Relaxed crystal structures

In5Bi2Te (Cm), relaxed in r2SCAN+rVV10:
{"group": "Cm", "cell": {"a": 6.641, "b": 11.37, "c": 7.002, "beta": 118.27}, "sites": [["In", "2a", 0, 0, 0], ["In", "2a", 0.2776, 0, 0.4953], ["In", "2a", 0.4821, 0, 0.9899], ["In", "4b", 0.0725, 0.2432, 0.4967], ["Bi", "4b", 0.2451, 0.2567, 0.9963], ["Te", "2a", 0.739, 0, 0.4948]]}

In5Bi2Te (I4/mcm), relaxed in r2SCAN+rVV10:
{"group": "I4/mcm", "cell": {"a": 8.469, "c": 12.71}, "sites": [["In", "4c", 0, 0, 0], ["In", "16l", 0.1441, 0.6441, 0.1645], ["Te", "4a", 0, 0, 0.25], ["Bi", "8h", 0.3418, 0.8418, 0]]}

In5Bi2Sb (I4/mcm), no spin, relaxed in r2SCAN+rVV10:
{"group": "I4/mcm", "cell": {"a": 8.395, "c": 12.602}, "sites": [["In", "4c", 0, 0, 0], ["In", "16l", 0.147, 0.647, 0.1675], ["Sb", "4a", 0, 0, 0.25], ["Bi", "8h", 0.3465, 0.8465, 0]]}

In5Bi2Sb (Fmmm), no spin, relaxed in r2SCAN+rVV10:
{"group": "Fmmm", "cell": {"a": 12.126, "b": 11.457, "c": 12.829}, "sites": [["In", "8e", 0.25, 0.25, 0], ["In", "16n", 0.15, 0, 0.1641], ["In", "16m", 0, 0.355, 0.1701], ["Sb", "8f", 0.25, 0.25, 0.25], ["Bi", "8g", 0.3474, 0, 0], ["Bi", "8h", 0, 0.1537, 0]]}
